Relaxed structures: Fm-3m MgSe(100) on R-3m KPrTe2(0001)

10 cells of MgSe(100) on 8 of KPrTe2(0001), with [011] along [1-100]; the film is strained by +3.9% and −4.0% in the plane and +0.1% along its normal. The learned potential PET-MAD placed the film on the substrate, for up to three pairs of terminations. DFT then relaxed up to 6 Å on each side of the interface, with the rest of the substrate held and the rest of the film rigid, and the same atoms of each slab alone.

The interface (24 K, 70 Mg, 24 Pr, 70 Se and 48 Te atoms), relaxed in r2SCAN+rVV10:
236
Lattice="-6.9392 -4.0064 0 9.2523 -16.0254 0 0 0 57.6" pbc="T T F"
K 4.602 -16.042 7.118
K 2.289 -12.036 7.118
K -0.024 -8.029 7.118
K -2.337 -4.023 7.118
Te 4.646 -13.345 9.032
Te 2.333 -9.339 9.032
Te 0.02 -5.332 9.032
Te -2.293 -1.326 9.032
Te 2.293 -17.375 9.059
Te -0.021 -13.369 9.059
Te -2.334 -9.363 9.059
Te -4.647 -5.356 9.059
Pr 6.957 -14.684 10.848
Pr 4.644 -10.678 10.848
Pr 2.331 -6.671 10.848
Pr 0.018 -2.665 10.848
Pr 2.292 -14.704 10.858
Pr -0.021 -10.697 10.858
Pr -2.334 -6.691 10.858
Pr -4.647 -2.685 10.858
Te 4.626 -16.025 12.652
Te 2.313 -12.019 12.652
Te 6.939 -12.019 12.652
Te 0 -8.013 12.652
Te 4.626 -8.013 12.652
Te -2.313 -4.006 12.652
Te 2.313 -4.006 12.652
Te 0 0 12.652
K 2.313 -17.361 14.928
K 0 -13.355 14.928
K 4.626 -13.354 14.928
K -2.313 -9.348 14.928
K 2.313 -9.348 14.928
K -4.626 -5.342 14.928
K 0 -5.342 14.928
K -2.313 -1.336 14.928
Te 2.313 -14.69 17.204
Te 6.939 -14.69 17.204
Te 0 -10.684 17.204
Te 4.626 -10.684 17.204
Te -2.313 -6.677 17.204
Te 2.313 -6.677 17.204
Te -4.626 -2.671 17.204
Te 0 -2.671 17.204
Pr 4.626 -16.025 18.988
Pr 2.313 -12.019 18.988
Pr 6.939 -12.019 18.988
Pr 0 -8.013 18.988
Pr 4.626 -8.013 18.988
Pr -2.313 -4.006 18.988
Pr 2.313 -4.006 18.988
Pr 0 0 18.988
Te 2.313 -17.361 20.773
Te 0 -13.355 20.773
Te 4.626 -13.354 20.773
Te -2.313 -9.348 20.773
Te 2.313 -9.348 20.773
Te -4.626 -5.342 20.773
Te 0 -5.342 20.773
Te -2.313 -1.336 20.773
K 2.313 -14.69 23.049
K 6.939 -14.69 23.049
K 0 -10.684 23.049
K 4.626 -10.684 23.049
K -2.313 -6.677 23.049
K 2.313 -6.677 23.049
K -4.626 -2.671 23.049
K 0 -2.671 23.049
Te 4.626 -16.025 25.324
Te 2.313 -12.019 25.324
Te 6.939 -12.019 25.324
Te 0 -8.013 25.324
Te 4.626 -8.013 25.324
Te -2.313 -4.006 25.324
Te 2.313 -4.006 25.324
Te 0 0 25.324
Pr 2.297 -17.366 27.099
Pr 6.958 -17.345 27.128
Pr -0.012 -13.367 27.1
Pr 4.646 -13.342 27.128
Pr -2.324 -9.361 27.096
Pr 2.337 -9.339 27.129
Pr -4.643 -5.344 27.097
Pr 0.024 -5.328 27.126
Te 4.583 -18.707 28.902
Te 2.279 -14.711 28.894
Te 6.98 -14.661 28.916
Te -0.031 -10.716 28.902
Te 4.674 -10.66 28.921
Te -2.354 -6.7 28.898
Te 2.363 -6.651 28.913
Te 0.046 -2.641 28.913
K 0.023 -8.006 30.73
K -2.295 -3.986 30.734
K 4.656 -15.99 30.789
K 2.359 -12.014 30.784
Se 2.361 -18.983 33.943
Se 5.817 -16.995 33.888
Se 0.505 -15.793 33.943
Se 3.955 -13.8 33.851
Se -1.331 -12.59 33.932
Se 2.12 -10.588 33.895
Se -3.174 -9.374 33.922
Se 0.28 -7.375 33.939
Se -5.03 -6.159 33.923
Se -1.57 -4.168 33.934
Mg 6.661 -14.371 34.098
Mg 4.814 -11.17 34.098
Mg 2.972 -7.961 34.095
Mg -2.407 -6.786 34.137
Mg 1.124 -4.75 34.099
Mg -0.733 -1.544 34.098
Mg 3.12 -16.403 34.192
Mg 1.283 -13.222 34.189
Mg -0.552 -10.016 34.155
Mg -4.275 -3.568 34.16
Mg 2.354 -18.999 36.672
Mg 5.837 -16.99 36.669
Mg 0.498 -15.796 36.674
Se 6.625 -14.393 36.741
Mg 3.982 -13.783 36.661
Mg -1.348 -12.586 36.667
Se 4.777 -11.19 36.741
Mg 2.132 -10.574 36.67
Mg -3.189 -9.376 36.661
Se 2.937 -7.978 36.742
Mg 0.284 -7.37 36.684
Mg -5.039 -6.172 36.661
Se 1.091 -4.769 36.744
Mg -1.565 -4.169 36.683
Se -0.766 -1.567 36.743
Se 3.176 -16.383 36.777
Se 1.327 -13.183 36.776
Se -0.522 -9.978 36.766
Se -2.374 -6.77 36.761
Se -4.225 -3.562 36.768
Se 2.361 -18.994 39.459
Se 5.83 -16.991 39.459
Mg 3.17 -16.39 39.459
Se 0.51 -15.789 39.459
Mg 6.64 -14.386 39.459
Se 3.98 -13.786 39.459
Mg 1.32 -13.184 39.459
Se -1.34 -12.584 39.459
Mg 4.789 -11.181 39.459
Se 2.129 -10.58 39.459
Mg -0.531 -9.979 39.459
Se -3.191 -9.379 39.459
Mg 2.939 -7.976 39.459
Se 0.279 -7.375 39.459
Mg -2.381 -6.774 39.459
Se -5.041 -6.173 39.459
Mg 1.089 -4.771 39.459
Se -1.572 -4.17 39.459
Mg -4.232 -3.569 39.459
Mg -0.762 -1.566 39.459
Mg 2.361 -18.994 42.187
Mg 5.83 -16.991 42.187
Se 3.17 -16.39 42.187
Mg 0.51 -15.789 42.187
Se 6.64 -14.386 42.187
Mg 3.98 -13.786 42.187
Se 1.32 -13.184 42.187
Mg -1.34 -12.584 42.187
Se 4.789 -11.181 42.187
Mg 2.129 -10.58 42.187
Se -0.531 -9.979 42.187
Mg -3.191 -9.379 42.187
Se 2.939 -7.976 42.187
Mg 0.279 -7.375 42.187
Se -2.381 -6.774 42.187
Mg -5.041 -6.173 42.187
Se 1.089 -4.771 42.187
Mg -1.572 -4.17 42.187
Se -4.232 -3.569 42.187
Se -0.762 -1.566 42.187
Se 2.361 -18.994 44.914
Se 5.83 -16.991 44.914
Mg 3.17 -16.39 44.914
Se 0.51 -15.789 44.914
Mg 6.64 -14.386 44.914
Se 3.98 -13.786 44.914
Mg 1.32 -13.184 44.914
Se -1.34 -12.584 44.914
Mg 4.789 -11.181 44.914
Se 2.129 -10.58 44.914
Mg -0.531 -9.979 44.914
Se -3.191 -9.379 44.914
Mg 2.939 -7.976 44.914
Se 0.279 -7.375 44.914
Mg -2.381 -6.774 44.914
Se -5.041 -6.173 44.914
Mg 1.089 -4.771 44.914
Se -1.572 -4.17 44.914
Mg -4.232 -3.569 44.914
Mg -0.762 -1.566 44.914
Se 3.17 -16.393 47.598
Se 6.639 -14.39 47.598
Se 1.319 -13.188 47.598
Se 4.789 -11.185 47.598
Se -0.531 -9.983 47.598
Se 2.938 -7.98 47.598
Se -2.382 -6.778 47.598
Se 1.088 -4.775 47.598
Se -4.232 -3.573 47.598
Se -0.763 -1.57 47.598
Mg 2.363 -18.993 47.704
Mg 5.833 -16.99 47.704
Mg 0.513 -15.788 47.704
Mg 3.983 -13.785 47.704
Mg -1.338 -12.583 47.704
Mg 2.132 -10.58 47.704
Mg -3.188 -9.378 47.704
Mg 0.282 -7.375 47.704
Mg -5.039 -6.173 47.704
Mg -1.569 -4.17 47.704
Mg 3.182 -16.386 50.226
Mg 6.652 -14.383 50.226
Mg 1.332 -13.181 50.226
Mg 4.801 -11.178 50.226
Mg -0.519 -9.976 50.226
Mg 2.951 -7.973 50.226
Mg -2.369 -6.771 50.226
Mg 1.1 -4.767 50.226
Mg -4.22 -3.566 50.226
Mg -0.75 -1.562 50.226
Se 2.372 -18.994 50.437
Se 5.841 -16.991 50.437
Se 0.521 -15.789 50.437
Se 3.991 -13.786 50.437
Se -1.329 -12.584 50.437
Se 2.14 -10.581 50.437
Se -3.18 -9.379 50.437
Se 0.29 -7.376 50.437
Se -5.03 -6.174 50.437
Se -1.56 -4.171 50.437

The strained slab of Fm-3m MgSe(100) alone (70 Mg and 70 Se atoms), relaxed in r2SCAN+rVV10:
140
Lattice="-6.9392 -4.0064 0 9.2523 -16.0254 0 0 0 30.24" pbc="T T F"
Se 2.371 -18.988 6.848
Se 5.841 -16.984 6.848
Se 0.521 -15.782 6.848
Se 3.991 -13.779 6.848
Se -1.329 -12.576 6.848
Se 2.141 -10.574 6.848
Se -3.18 -9.372 6.848
Se 0.289 -7.368 6.848
Se -5.029 -6.166 6.848
Se -1.559 -4.163 6.848
Mg 3.182 -16.382 7.082
Mg 6.651 -14.379 7.082
Mg 1.331 -13.177 7.082
Mg 4.801 -11.174 7.082
Mg -0.519 -9.972 7.082
Mg 2.95 -7.969 7.082
Mg -2.37 -6.767 7.082
Mg 1.1 -4.764 7.082
Mg -4.22 -3.562 7.082
Mg -0.751 -1.559 7.082
Mg 2.372 -18.986 9.602
Mg 5.841 -16.983 9.602
Mg 0.521 -15.781 9.602
Mg 3.991 -13.778 9.602
Mg -1.329 -12.576 9.602
Mg 2.14 -10.573 9.602
Mg -3.18 -9.371 9.602
Mg 0.29 -7.368 9.602
Mg -5.03 -6.166 9.602
Mg -1.56 -4.163 9.602
Se 3.181 -16.383 9.696
Se 6.651 -14.38 9.696
Se 1.331 -13.178 9.696
Se 4.8 -11.174 9.696
Se -0.52 -9.973 9.696
Se 2.949 -7.969 9.696
Se -2.37 -6.767 9.696
Se 1.099 -4.764 9.696
Se -4.221 -3.562 9.696
Se -0.751 -1.559 9.696
Se 2.37 -18.985 12.393
Se 5.84 -16.982 12.393
Mg 3.179 -16.381 12.393
Se 0.519 -15.78 12.393
Mg 6.649 -14.378 12.393
Se 3.989 -13.777 12.393
Mg 1.329 -13.176 12.393
Se -1.331 -12.575 12.393
Mg 4.799 -11.173 12.393
Se 2.139 -10.572 12.393
Mg -0.521 -9.971 12.393
Se -3.181 -9.37 12.393
Mg 2.948 -7.968 12.393
Se 0.288 -7.367 12.393
Mg -2.372 -6.766 12.393
Se -5.032 -6.165 12.393
Mg 1.098 -4.763 12.393
Se -1.562 -4.162 12.393
Mg -4.222 -3.561 12.393
Mg -0.753 -1.558 12.393
Mg 2.37 -18.985 15.121
Mg 5.84 -16.982 15.121
Se 3.179 -16.381 15.121
Mg 0.519 -15.78 15.121
Se 6.649 -14.378 15.121
Mg 3.989 -13.777 15.121
Se 1.329 -13.176 15.121
Mg -1.331 -12.575 15.121
Se 4.799 -11.173 15.121
Mg 2.139 -10.572 15.121
Se -0.521 -9.971 15.121
Mg -3.181 -9.37 15.121
Se 2.948 -7.968 15.121
Mg 0.288 -7.367 15.121
Se -2.372 -6.766 15.121
Mg -5.032 -6.165 15.121
Se 1.098 -4.763 15.121
Mg -1.562 -4.162 15.121
Se -4.222 -3.561 15.121
Se -0.753 -1.558 15.121
Se 2.37 -18.985 17.848
Se 5.84 -16.982 17.848
Mg 3.179 -16.381 17.848
Se 0.519 -15.78 17.848
Mg 6.649 -14.378 17.848
Se 3.989 -13.777 17.848
Mg 1.329 -13.176 17.848
Se -1.331 -12.575 17.848
Mg 4.799 -11.173 17.848
Se 2.139 -10.572 17.848
Mg -0.521 -9.971 17.848
Se -3.181 -9.37 17.848
Mg 2.948 -7.968 17.848
Se 0.288 -7.367 17.848
Mg -2.372 -6.766 17.848
Se -5.032 -6.165 17.848
Mg 1.098 -4.763 17.848
Se -1.562 -4.162 17.848
Mg -4.222 -3.561 17.848
Mg -0.753 -1.558 17.848
Se 3.179 -16.385 20.532
Se 6.649 -14.382 20.532
Se 1.328 -13.18 20.532
Se 4.798 -11.177 20.532
Se -0.522 -9.975 20.532
Se 2.948 -7.972 20.532
Se -2.373 -6.77 20.532
Se 1.097 -4.766 20.532
Se -4.223 -3.565 20.532
Se -0.753 -1.561 20.532
Mg 2.373 -18.985 20.639
Mg 5.842 -16.982 20.639
Mg 0.522 -15.78 20.639
Mg 3.992 -13.777 20.639
Mg -1.328 -12.575 20.639
Mg 2.141 -10.572 20.639
Mg -3.179 -9.37 20.639
Mg 0.291 -7.367 20.639
Mg -5.029 -6.165 20.639
Mg -1.56 -4.162 20.639
Mg 3.192 -16.377 23.16
Mg 6.661 -14.374 23.16
Mg 1.341 -13.172 23.16
Mg 4.811 -11.169 23.16
Mg -0.509 -9.967 23.16
Mg 2.96 -7.964 23.16
Mg -2.36 -6.762 23.16
Mg 1.11 -4.759 23.16
Mg -4.21 -3.557 23.16
Mg -0.741 -1.554 23.16
Se 2.381 -18.986 23.372
Se 5.851 -16.983 23.372
Se 0.531 -15.781 23.372
Se 4 -13.777 23.372
Se -1.32 -12.576 23.372
Se 2.15 -10.572 23.372
Se -3.17 -9.37 23.372
Se 0.299 -7.367 23.372
Se -5.021 -6.166 23.372
Se -1.551 -4.162 23.372
